Relaxed point defects in Ag2MgSiTe4 (I-42m)

Each is one defect in a periodic cell, named by the atoms that it adds and removes. Nearby atoms may have rearranged, and its site needn't be the most stable one. Unless it was free, the lattice is the bulk crystal's, which may come from another functional.

Sb in place of one Te atom (Ag32Mg16SbSi16Te63, charge -1), relaxed in r2SCAN+rVV10:
128
Lattice="12.5344 12.5344 0 -12.5344 12.5344 0 0 12.5344 12.5444" pbc="T T T"
Si 3.129 9.384 0.002
Mg 6.258 12.505 0.002
Si -9.407 15.655 0.013
Mg -6.27 18.779 0.009
Si -3.13 21.928 0.002
Mg 0.018 25.063 0.087
Te 1.681 4.563 1.506
Te -1.672 7.964 1.497
Te 4.576 7.954 1.517
Te -4.555 10.84 1.499
Te 1.706 10.846 1.507
Te 7.982 10.846 1.512
Te -7.957 14.2 1.499
Te -1.675 14.218 1.494
Te 4.59 14.235 1.505
Te 10.847 14.273 1.526
Te -4.563 17.093 1.519
Te 1.71 17.097 1.509
Te 7.959 17.105 1.506
Te -1.668 20.496 1.499
Te 4.58 20.474 1.493
Te 1.75 23.366 1.543
Ag -3.144 6.307 3.114
Ag -6.259 9.405 3.101
Ag 0.011 9.425 3.14
Ag 6.273 9.431 3.126
Ag -3.139 12.569 3.132
Ag 3.143 12.563 3.132
Ag -6.305 15.679 3.131
Ag -0.013 15.696 3.131
Ag -9.4 18.779 3.135
Ag -3.129 18.833 3.121
Ag 3.126 18.83 3.144
Ag -0.022 22.002 3.143
Ag -3.075 25.077 3.141
Ag 6.273 15.691 3.157
Ag 3.14 25.079 3.209
Ag -0.015 28.219 3.21
Sb 1.463 26.545 4.654
Te 1.437 7.702 4.762
Te -1.456 11.094 4.76
Te 4.807 11.087 4.766
Te -4.841 13.974 4.766
Te 1.425 13.974 4.758
Te 7.702 13.958 4.757
Te -7.734 17.337 4.788
Te -1.461 17.357 4.766
Te 4.803 17.356 4.772
Te 11.049 17.402 4.775
Te -4.835 20.243 4.757
Te 1.416 20.242 4.757
Te 7.685 20.235 4.759
Te -1.481 23.601 4.805
Te 4.858 23.59 4.776
Si -6.271 18.787 6.25
Si 0.067 25.123 6.171
Si -0.001 12.523 6.27
Si 6.262 12.526 6.269
Mg -3.133 15.64 6.271
Mg 3.132 15.644 6.275
Si 0 18.788 6.269
Si 6.264 18.787 6.275
Si 12.524 18.804 6.278
Mg -9.405 21.912 6.273
Mg -3.137 21.911 6.291
Mg 3.122 21.934 6.28
Mg 9.4 21.908 6.262
Si 6.282 25.041 6.283
Mg 3.079 28.116 6.254
Mg -3.106 28.166 6.277
Te 1.453 11.097 7.779
Te -1.418 13.973 7.789
Te 4.838 13.973 7.789
Te -4.816 17.359 7.761
Te 1.454 17.355 7.777
Te 7.726 17.359 7.774
Te -7.691 20.234 7.773
Te -1.431 20.214 7.794
Te 4.839 20.236 7.788
Te 11.102 20.26 7.794
Te -4.837 23.624 7.784
Te 1.424 23.614 7.751
Te 7.753 23.618 7.79
Te -1.436 26.468 7.76
Te 4.865 26.487 7.794
Te 1.441 29.909 7.778
Ag -0.007 9.442 9.424
Ag -3.113 12.55 9.432
Ag 3.126 12.565 9.424
Ag -6.261 15.698 9.4
Ag 0.011 15.692 9.426
Ag 6.277 15.7 9.414
Ag -9.41 18.83 9.391
Ag -3.158 18.808 9.408
Ag 3.13 18.828 9.417
Ag 9.405 18.823 9.419
Ag -6.291 21.955 9.407
Ag 0.006 21.959 9.387
Ag 6.267 21.968 9.413
Ag -3.133 25.09 9.393
Ag 3.11 25.054 9.356
Ag -0.021 28.197 9.353
Te -1.723 17.097 11.03
Te 4.559 17.104 11.04
Te -4.598 20.493 11.033
Te 1.672 20.493 11.04
Te 7.945 20.494 11.045
Te -7.992 23.36 11.033
Te -1.707 23.366 11.021
Te 4.55 23.372 11.037
Te -4.589 26.748 11.037
Te 7.928 26.747 11.032
Te 1.686 26.757 11.007
Te -1.702 29.621 11.028
Te 4.556 29.641 11.022
Te 1.661 33.007 11.027
Te 1.668 14.214 11.058
Te 10.857 23.396 11.077
Mg 0.001 18.77 12.532
Si -3.133 21.922 12.534
Mg -6.282 25.048 12.533
Mg 0.006 25.05 12.514
Si -3.139 28.186 12.54
Si 3.129 28.184 12.529
Si 9.379 28.179 12.539
Mg -0.009 31.302 12.538
Mg 6.262 31.311 12.536
Si 3.109 34.439 12.54

Sb in place of one Te atom (Ag32Mg16SbSi16Te63, atomic moments summing to 0.6 μB), relaxed in r2SCAN+rVV10:
128
Lattice="12.5344 12.5344 0 -12.5344 12.5344 0 0 12.5344 12.5444" pbc="T T T"
Mg -0.005 6.252 0.002
Si -3.145 9.379 0.027
Si 3.13 9.386 0.005
Mg -0.002 12.514 0.003
Mg 6.258 12.514 0.005
Si 9.399 15.649 0.007
Si -3.142 15.657 0.003
Si 3.128 15.655 0.005
Mg -0.004 18.776 0.002
Mg 6.265 18.778 0.024
Mg 0.001 25.042 0.001
Te 1.733 4.579 1.49
Te -1.69 7.939 1.529
Te 4.592 7.959 1.508
Te -4.582 10.826 1.534
Te 1.704 10.834 1.518
Te 7.972 10.839 1.506
Te -7.934 14.235 1.479
Te -1.688 14.225 1.509
Te 4.585 14.229 1.515
Te 10.843 14.199 1.509
Te -4.565 17.11 1.514
Te 1.704 17.104 1.519
Te 7.983 17.098 1.526
Te -1.678 20.498 1.498
Te 4.583 20.5 1.512
Te 1.694 23.357 1.508
Ag -0.002 9.42 3.15
Ag 6.267 9.434 3.142
Ag -9.471 12.616 3.09
Ag -3.144 12.559 3.138
Ag 3.13 12.557 3.147
Ag -12.474 15.627 3.082
Ag -6.28 15.704 3.139
Ag -0.016 15.697 3.144
Ag 6.263 15.693 3.15
Ag -9.373 18.815 3.146
Ag -3.128 18.836 3.134
Ag 3.13 18.83 3.138
Ag 9.454 18.757 3.189
Ag -0.026 21.972 3.152
Ag 6.217 21.985 3.188
Ag -3.124 25.06 3.159
Te 7.699 20.226 4.731
Te 1.431 7.693 4.762
Te -1.457 11.096 4.763
Te 4.807 11.089 4.775
Te -4.853 13.975 4.764
Te 1.421 13.976 4.767
Te 7.688 13.962 4.759
Te 11.151 17.265 4.775
Te -7.715 17.359 4.794
Te -1.466 17.359 4.774
Te 4.806 17.362 4.77
Te -4.833 20.248 4.763
Te 1.414 20.234 4.76
Te -1.476 23.606 4.799
Te 4.734 23.68 4.758
Sb 1.502 26.565 4.76
Mg -3.142 9.384 6.247
Si 0.019 25.096 6.229
Si -0.004 12.523 6.275
Mg -3.138 15.644 6.277
Mg 3.131 15.648 6.274
Si -6.257 18.801 6.275
Si -0.007 18.788 6.277
Si 6.265 18.794 6.266
Mg -9.404 21.911 6.279
Mg -3.14 21.91 6.296
Mg 3.096 21.917 6.281
Si -6.272 25.055 6.278
Si 6.239 25.081 6.278
Mg -3.144 28.152 6.287
Mg 3.134 28.218 6.334
Si 0.016 31.314 6.283
Te 1.44 11.082 7.782
Te -1.439 13.96 7.79
Te 4.836 13.973 7.785
Te -4.801 17.369 7.783
Te 1.449 17.354 7.778
Te 7.733 17.373 7.767
Te -7.683 20.248 7.79
Te -1.425 20.23 7.799
Te 4.838 20.249 7.77
Te 11.081 20.225 7.757
Te -4.823 23.629 7.792
Te 1.427 23.628 7.771
Te 7.692 23.612 7.75
Te -1.443 26.487 7.782
Te 4.85 26.512 7.83
Te 1.45 29.929 7.835
Ag 3.121 12.557 9.403
Ag -6.24 15.705 9.425
Ag -0.014 15.689 9.403
Ag 6.293 15.689 9.39
Ag -9.372 18.843 9.435
Ag -3.134 18.826 9.429
Ag 3.126 18.832 9.396
Ag 12.508 21.935 9.396
Ag -6.265 21.962 9.43
Ag -0.002 21.966 9.416
Ag 6.259 21.957 9.422
Ag -3.123 25.08 9.421
Ag 3.102 25.074 9.402
Ag 9.37 25.066 9.395
Ag -0.024 28.204 9.39
Ag -3.131 31.358 9.432
Te 1.671 14.224 11.036
Te -1.704 17.098 11.047
Te 4.57 17.106 11.004
Te 1.678 20.489 11.04
Te 7.939 20.49 11.04
Te -7.988 23.376 11.037
Te 4.551 23.374 11.037
Te 10.822 23.369 11.026
Te 7.951 26.746 11.045
Te -4.588 26.755 11.039
Te 1.672 26.763 11.038
Te -1.705 29.632 11.038
Te 1.666 33.023 11.036
Te -4.595 20.484 11.059
Te -1.714 23.359 11.057
Te 4.571 29.638 11.051
Si 3.144 15.659 12.516
Mg -6.262 25.039 12.537
Mg -6.274 31.31 12.541
Si -3.139 34.459 12.541
Si 3.122 34.451 12.541

Cu in place of one Mg atom (Ag12CuMg5Si6Te24, charge -1), relaxed in r2SCAN+rVV10:
48
Lattice="3.1336 -9.4008 -6.2722 3.1336 9.4008 -6.2722 9.4008 -3.1336 6.2722" pbc="T T T"
Ag 6.334 -3.093 -9.448
Ag 9.36 -0.047 -9.444
Ag 6.224 3.099 -9.442
Te 7.657 -4.867 -7.791
Te 4.818 -1.453 -7.793
Te 11.079 -1.45 -7.793
Te 7.707 1.439 -7.77
Te 4.827 4.821 -7.793
Si 6.197 -6.342 -6.301
Mg 9.389 -3.17 -6.298
Si 12.585 -0.07 -6.258
Si 6.259 -0.013 -6.277
Si 6.214 6.318 -6.258
Mg 9.391 3.122 -6.223
Te 14.089 -1.552 -4.869
Te 4.721 7.82 -4.876
Te 7.695 -7.714 -4.768
Te 4.826 -4.847 -4.765
Te 11.111 -4.825 -4.768
Te 7.716 -1.443 -4.769
Te 4.828 1.436 -4.762
Te 11.153 1.417 -4.758
Te 7.692 4.885 -4.753
Ag 9.41 -6.27 -3.15
Ag 12.574 -3.084 -3.181
Ag 6.263 -3.136 -3.14
Ag 9.417 0.019 -3.141
Ag 3.107 0.057 -3.099
Ag 6.273 3.152 -3.148
Ag 12.495 3.175 -3.093
Ag 9.449 6.236 -3.093
Te 10.84 -7.983 -1.521
Te 7.949 -4.594 -1.506
Te 4.568 -1.688 -1.514
Te 10.848 -1.704 -1.516
Te 7.988 1.728 -1.517
Te 1.561 1.566 -1.415
Te 10.954 4.686 -1.406
Mg 12.527 -6.29 -0.002
Si 9.404 -3.146 -0.001
Mg 6.274 0.014 -0.01
Mg 12.532 0.012 0
Si 9.463 3.183 -0.019
Cu 12.527 6.258 0.004
Te 10.849 -4.573 1.511
Te 7.971 -1.694 1.5
Te 10.849 1.704 1.517
Ag 9.458 -0.031 3.156

Cu in place of one Mg atom (Ag12CuMg5Si6Te24, charge +1, atomic moments summing to 1.4 μB), relaxed in r2SCAN+rVV10:
48
Lattice="3.1336 -9.4008 -6.2722 3.1336 9.4008 -6.2722 9.4008 -3.1336 6.2722" pbc="T T T"
Ag 6.333 -3.077 -9.419
Ag 9.363 -0.052 -9.415
Ag 6.225 3.09 -9.42
Te 7.647 -4.89 -7.801
Te 11.091 -1.476 -7.787
Te 4.803 -1.441 -7.8
Te 7.707 1.429 -7.758
Te 4.812 4.842 -7.818
Si 6.215 -6.344 -6.271
Mg 9.357 -3.185 -6.287
Si 6.239 -0.022 -6.264
Mg 3.137 3.141 -6.278
Mg 9.394 3.126 -6.207
Te 14.094 -1.557 -4.876
Te 4.717 7.823 -4.869
Te 7.702 -7.733 -4.75
Te 4.809 -4.866 -4.759
Te 11.103 -4.829 -4.764
Te 7.693 -1.455 -4.762
Te 11.164 1.388 -4.755
Te 4.831 1.454 -4.755
Te 7.67 4.906 -4.749
Ag 12.562 -3.082 -3.197
Ag 9.408 -0.005 -3.159
Ag 9.403 -6.267 -3.138
Ag 6.23 -3.136 -3.13
Ag 3.086 0.049 -3.133
Ag 6.282 3.152 -3.138
Ag 12.469 3.182 -3.102
Te 10.877 -7.987 -1.557
Te 7.925 -4.601 -1.513
Te 10.848 -1.7 -1.533
Te 4.564 -1.643 -1.517
Te 8.029 1.747 -1.542
Te 1.558 1.543 -1.382
Te 10.965 4.716 -1.385
Si 9.467 -9.453 -0.024
Mg 12.531 -6.281 0
Si 3.085 -3.07 -0.007
Si 9.401 -3.149 -0.023
Mg 6.314 0.046 -0.014
Si 9.465 3.175 0.011
Cu 12.527 6.256 0.008
Te 10.825 -4.576 1.507
Te 7.99 -1.689 1.488
Te 10.882 1.717 1.525
Ag 9.503 -0.061 3.147
Ag 6.325 -3.156 3.154

Cu in place of one Mg atom (Ag12CuMg5Si6Te24, charge +3, atomic moments summing to 1.4 μB), relaxed in r2SCAN+rVV10:
48
Lattice="3.1336 -9.4008 -6.2722 3.1336 9.4008 -6.2722 9.4008 -3.1336 6.2722" pbc="T T T"
Ag 6.351 -3.089 -9.398
Ag 9.377 -0.048 -9.41
Ag 6.225 3.075 -9.387
Te 7.647 -4.909 -7.792
Te 11.094 -1.496 -7.792
Te 4.821 -1.428 -7.818
Te 4.797 4.864 -7.823
Te 7.715 1.423 -7.746
Si 6.2 -6.353 -6.251
Mg 9.347 -3.18 -6.271
Si 6.242 -0.024 -6.252
Mg 3.158 3.124 -6.277
Mg 9.386 3.129 -6.183
Te 14.121 -1.586 -4.869
Te 4.68 7.86 -4.853
Te 4.767 -4.873 -4.764
Te 11.096 -4.832 -4.757
Te 11.171 1.354 -4.763
Te 7.706 -7.739 -4.746
Te 7.676 -1.467 -4.742
Te 4.849 1.451 -4.74
Te 7.647 4.931 -4.746
Ag 12.559 -3.082 -3.2
Ag 3.073 0.046 -3.157
Ag 9.402 -0.019 -3.152
Ag 9.392 -6.268 -3.11
Ag 6.191 -3.144 -3.13
Ag 6.292 3.154 -3.136
Ag 12.449 3.17 -3.127
Te 10.898 -8.003 -1.575
Te 7.901 -4.598 -1.514
Te 10.852 -1.706 -1.538
Te 4.546 -1.615 -1.519
Te 8.05 1.764 -1.542
Te 1.546 1.528 -1.4
Te 10.998 4.748 -1.416
Si 9.482 -9.473 -0.034
Mg 12.526 -6.262 -0.018
Si 9.394 -3.157 -0.028
Si 3.066 -3.045 -0.009
Mg 6.335 0.051 -0.013
Si 9.495 3.203 0.016
Te 10.814 -4.578 1.5
Te 8.001 -1.686 1.487
Te 10.912 1.728 1.518
Ag 6.32 -3.149 3.142
Ag 9.524 -0.062 3.122
Cu 9.4 -3.134 6.268

Cu in place of one Mg atom (Ag12CuMg5Si6Te24, charge -2, atomic moments summing to 0.5 μB), relaxed in r2SCAN+rVV10:
48
Lattice="3.1336 -9.4008 -6.2722 3.1336 9.4008 -6.2722 9.4008 -3.1336 6.2722" pbc="T T T"
Ag 6.326 -3.078 -9.455
Ag 9.351 -0.058 -9.431
Ag 6.205 3.08 -9.429
Te 7.658 -4.86 -7.802
Te 4.808 -1.458 -7.777
Te 11.1 -1.449 -7.807
Te 7.709 1.44 -7.76
Te 4.839 4.852 -7.813
Si 6.202 -6.337 -6.301
Mg 9.409 -3.153 -6.331
Si 6.26 -0.012 -6.277
Mg 3.157 3.17 -6.317
Si 12.592 -0.079 -6.192
Mg 9.394 3.122 -6.213
Si 6.216 6.33 -6.192
Te 14.152 -1.618 -4.87
Te 4.663 7.884 -4.874
Te 7.692 -7.719 -4.762
Te 4.818 -4.855 -4.758
Te 11.103 -4.823 -4.779
Te 7.717 -1.457 -4.779
Te 4.819 1.447 -4.775
Te 11.073 1.472 -4.766
Te 7.76 4.808 -4.761
Ag 12.578 -3.089 -3.19
Ag 6.28 3.146 -3.15
Ag 9.417 -6.278 -3.148
Ag 6.251 -3.134 -3.134
Ag 9.399 0.022 -3.145
Ag 3.111 0.056 -3.109
Ag 12.459 3.165 -3.101
Ag 9.448 6.209 -3.094
Te 10.843 -7.986 -1.513
Te 7.955 -4.59 -1.515
Te 4.568 -1.674 -1.509
Te 10.85 -1.699 -1.528
Te 7.977 1.719 -1.492
Te 1.568 1.577 -1.43
Te 10.964 4.691 -1.388
Mg 12.516 -6.302 0.002
Si 9.408 -3.142 -0.004
Cu 0.008 0.003 -0.007
Mg 6.267 0.005 -0.006
Si 9.469 3.186 -0.022
Te 10.843 -4.581 1.515
Te 7.968 -1.697 1.505
Te 10.863 1.697 1.502
Ag 9.454 -0.017 3.148

Cu in place of one Mg atom (Ag12CuMg5Si6Te24, atomic moments summing to 0.7 μB), relaxed in r2SCAN+rVV10:
48
Lattice="3.1336 -9.4008 -6.2722 3.1336 9.4008 -6.2722 9.4008 -3.1336 6.2722" pbc="T T T"
Ag 6.317 -3.086 -9.422
Ag 9.352 -0.04 -9.407
Ag 6.205 3.102 -9.423
Te 7.64 -4.879 -7.797
Te 11.078 -1.468 -7.797
Te 4.806 -1.442 -7.788
Te 7.7 1.454 -7.758
Te 4.809 4.838 -7.794
Si 6.198 -6.34 -6.278
Mg 3.132 -3.153 -6.265
Mg 9.361 -3.178 -6.295
Si 6.247 -0.01 -6.266
Mg 9.388 3.131 -6.212
Te 14.094 -1.561 -4.859
Te 7.687 -7.721 -4.752
Te 4.814 -4.855 -4.75
Te 11.101 -4.822 -4.771
Te 7.702 -1.443 -4.767
Te 11.165 1.4 -4.767
Te 4.824 1.451 -4.758
Te 7.678 4.903 -4.753
Te 4.719 7.822 -4.845
Ag 12.56 -3.089 -3.18
Ag 9.416 0.013 -3.154
Ag 9.406 -6.279 -3.144
Ag 6.243 -3.131 -3.128
Ag 3.08 0.064 -3.114
Ag 6.275 3.16 -3.144
Ag 12.486 3.175 -3.1
Ag 9.454 6.236 -3.096
Te 10.87 -7.989 -1.54
Te 7.936 -4.6 -1.513
Te 4.56 -1.651 -1.515
Te 10.837 -1.706 -1.526
Te 7.998 1.735 -1.535
Te 1.544 1.551 -1.385
Te 10.962 4.698 -1.396
Si 9.465 -9.476 -0.012
Si 3.079 -3.06 0.011
Si 9.392 -3.147 -0.013
Mg 6.285 0.04 -0.004
Mg 12.516 0.005 0.003
Si 9.447 3.178 -0.007
Cu 12.525 6.239 0.015
Te 10.832 -4.57 1.51
Te 7.972 -1.695 1.497
Te 10.853 1.719 1.517
Ag 9.485 -0.055 3.145

Cu in place of one Mg atom (Ag12CuMg5Si6Te24, charge +2, atomic moments summing to 2.1 μB), relaxed in r2SCAN+rVV10:
48
Lattice="3.1336 -9.4008 -6.2722 3.1336 9.4008 -6.2722 9.4008 -3.1336 6.2722" pbc="T T T"
Cu 6.265 -0.007 -12.534
Ag 6.352 -3.078 -9.401
Ag 9.375 -0.038 -9.401
Ag 6.215 3.08 -9.393
Te 7.642 -4.895 -7.779
Te 11.098 -1.49 -7.789
Te 4.809 -1.437 -7.805
Te 4.798 4.854 -7.791
Te 7.693 1.418 -7.744
Si 6.198 -6.341 -6.254
Mg 9.356 -3.179 -6.277
Mg 3.137 3.128 -6.259
Si 6.232 -0.032 -6.248
Mg 9.38 3.123 -6.19
Te 14.097 -1.583 -4.865
Te 4.7 7.845 -4.853
Te 7.701 -7.742 -4.756
Te 4.774 -4.867 -4.755
Te 11.159 1.371 -4.755
Te 11.092 -4.828 -4.747
Te 7.689 -1.463 -4.745
Te 4.845 1.454 -4.735
Te 7.659 4.915 -4.73
Ag 12.55 -3.081 -3.184
Ag 9.399 -6.274 -3.116
Ag 6.216 -3.141 -3.126
Ag 9.4 -0.009 -3.146
Ag 3.084 0.056 -3.135
Ag 6.281 3.161 -3.121
Ag 12.471 3.169 -3.12
Te 10.882 -8.007 -1.561
Te 7.91 -4.602 -1.507
Te 10.844 -1.697 -1.525
Te 4.55 -1.637 -1.516
Te 8.046 1.771 -1.538
Te 1.545 1.537 -1.393
Te 10.992 4.716 -1.389
Si 9.467 -9.47 -0.015
Mg 12.523 -6.269 -0.011
Si 3.079 -3.061 0.009
Si 9.4 -3.15 -0.018
Mg 6.334 0.047 -0.023
Si 9.48 3.192 0.032
Te 10.825 -4.574 1.507
Te 7.986 -1.692 1.489
Te 10.896 1.727 1.541
Ag 9.506 -0.061 3.13
Ag 6.339 -3.172 3.162

P in place of one Te atom (Ag12Mg6PSi6Te23, charge +1), relaxed in r2SCAN+rVV10:
48
Lattice="3.1336 -9.4008 -6.2722 3.1336 9.4008 -6.2722 9.4008 -3.1336 6.2722" pbc="T T T"
Ag 6.254 -3.108 -9.441
Ag 9.16 0.12 -9.101
Te 4.704 -1.382 -7.959
Te 7.677 -4.873 -7.88
Te 11.195 -1.398 -7.902
Te 4.958 4.645 -7.661
P 7.952 0.87 -7.095
Mg 9.462 -3.17 -6.535
Si 5.961 0.146 -6.439
Si 6.257 -6.243 -6.289
Si 6.298 6.259 -6.206
Mg 3.165 9.336 -6.244
Mg 9.299 2.92 -6.148
Te 7.955 -0.986 -5.281
Te 11.043 -4.792 -4.867
Te 5.04 -4.457 -4.937
Te 14.068 -1.406 -4.758
Te 4.701 1.496 -4.756
Te 7.516 -7.72 -4.658
Te 11.201 1.384 -4.681
Te 7.776 4.838 -4.731
Te 4.891 7.719 -4.692
Ag 3.012 -5.667 -3.653
Ag 9.445 -6.349 -3.281
Ag 12.423 -3.033 -3.286
Ag 6.292 3.129 -3.21
Ag 3.082 0.038 -3.095
Ag 9.388 0.032 -3.075
Ag 12.728 2.983 -3.033
Ag 6.066 -3.534 -2.603
Te 10.865 -7.952 -1.521
Te 10.721 -1.783 -1.525
Te 4.539 -1.648 -1.47
Te 1.639 1.714 -1.472
Te 7.869 1.673 -1.493
Te 10.924 4.475 -1.518
Te 8.017 -4.847 -1.392
Mg 12.444 -6.139 -0.068
Si 9.452 -9.413 -0.013
Si 9.32 -3.203 0.048
Mg 12.368 -0.031 -0.029
Si 9.369 3.123 -0.041
Mg 6.184 0.041 0.116
Te 7.941 -1.684 1.508
Te 10.798 1.726 1.497
Te 10.813 -4.563 1.577
Ag 9.407 0.002 3.11
Ag 6.398 -3.203 3.177

P in place of one Te atom (Ag32Mg16PSi16Te63, charge -1), relaxed in r2SCAN+rVV10:
128
Lattice="12.5344 12.5344 0 -12.5344 12.5344 0 0 12.5344 12.5444" pbc="T T T"
Mg 0.013 6.23 0.027
Mg -6.293 12.536 0.029
Mg 6.267 12.519 -0.001
Si -9.421 15.646 0.049
Si 9.416 15.666 0.018
Mg -6.272 18.78 0.012
Si -3.132 21.931 0.005
Si 3.132 21.945 0.015
Mg 0.004 25.06 0.089
Te 4.561 7.944 1.515
Te -1.679 7.973 1.498
Te -4.557 10.84 1.505
Te 7.975 10.847 1.517
Te 1.703 10.853 1.503
Te -1.675 14.225 1.495
Te 4.586 14.239 1.5
Te -4.583 17.078 1.522
Te 1.711 17.107 1.506
Te 7.969 17.123 1.508
Te -1.683 20.493 1.511
Te 4.597 20.494 1.499
Te 1.63 4.491 1.571
Te -8.037 14.159 1.567
Te 10.891 14.299 1.565
Te 1.765 23.406 1.572
Ag 3.107 6.232 3.114
Ag -3.112 6.291 3.143
Ag -6.274 9.434 3.145
Ag 0.004 9.431 3.135
Ag 6.266 9.411 3.12
Ag -3.137 12.569 3.133
Ag 3.145 12.561 3.131
Ag -6.334 15.667 3.123
Ag -0.005 15.698 3.132
Ag 6.274 15.695 3.139
Ag -3.155 18.819 3.125
Ag 3.14 18.834 3.135
Ag -0.009 21.992 3.126
Ag -3.081 25.088 3.125
Ag 2.895 25.257 3.405
Ag 0.176 27.986 3.426
Te 11.124 17.353 4.726
Te 4.808 23.671 4.727
Te 1.439 7.713 4.754
Te -1.453 11.1 4.766
Te 4.817 11.092 4.764
Te -4.837 13.987 4.758
Te 1.43 13.977 4.759
Te 7.707 13.972 4.751
Te -7.785 17.306 4.794
Te -1.456 17.365 4.766
Te 4.814 17.362 4.771
Te -4.855 20.229 4.768
Te 7.699 20.241 4.76
Te 1.431 20.251 4.754
Te -1.408 23.668 4.775
P 1.403 26.477 4.865
Si 0.154 25.217 6.117
Mg -3.105 21.952 6.236
Mg 2.933 27.985 6.151
Si 0.002 6.259 6.26
Si -6.268 12.528 6.264
Si 0 12.532 6.274
Si 6.27 12.537 6.263
Mg -3.135 15.655 6.274
Mg 3.133 15.655 6.275
Si -6.306 18.762 6.253
Si 0.007 18.802 6.265
Si 6.269 18.796 6.278
Mg -9.401 21.918 6.272
Mg 9.403 21.92 6.271
Mg 3.144 21.958 6.258
Mg -3.094 28.192 6.255
Te 1.452 23.658 7.711
Te -1.394 26.507 7.72
Te 4.829 26.52 7.744
Te 1.467 29.885 7.736
Te 1.454 11.099 7.779
Te -1.426 13.978 7.789
Te 4.837 13.976 7.784
Te -4.825 17.361 7.771
Te 1.454 17.365 7.779
Te 7.723 17.354 7.773
Te -7.699 20.234 7.779
Te -1.425 20.249 7.771
Te 4.834 20.244 7.781
Te 11.109 20.243 7.779
Te -4.81 23.636 7.764
Te 7.726 23.631 7.777
Ag -0.001 9.426 9.42
Ag -3.127 12.549 9.426
Ag 3.128 12.565 9.425
Ag -6.268 15.663 9.39
Ag 0.014 15.689 9.427
Ag 6.27 15.694 9.425
Ag -9.428 18.817 9.391
Ag -3.134 18.826 9.385
Ag 3.141 18.821 9.427
Ag 9.402 18.826 9.41
Ag -6.261 21.963 9.387
Ag 0.039 21.988 9.36
Ag 6.271 21.964 9.409
Ag -3.099 25.121 9.36
Ag 3.134 25.072 9.358
Ag -0.01 28.229 9.36
Te -1.707 17.119 11.031
Te -4.581 20.5 11.026
Te 1.666 20.493 11.041
Te 7.947 20.494 11.045
Te -7.963 23.373 11.031
Te -1.696 23.379 11.003
Te 4.556 23.378 11.035
Te -4.584 26.74 11.038
Te 1.688 26.766 11.005
Te 7.957 26.766 11.049
Te -1.701 29.635 11.033
Te 4.565 29.642 11.014
Te 1.684 33.034 11.046
Te 1.669 14.215 11.065
Te 4.548 17.089 11.066
Te 10.852 23.39 11.065
Mg -6.266 18.788 12.526
Si -3.125 21.94 12.525
Si 3.127 21.924 12.542
Mg 0.005 25.06 12.511
Si -3.141 28.19 12.539
Si 3.132 28.196 12.524
Mg -0.004 31.321 12.542
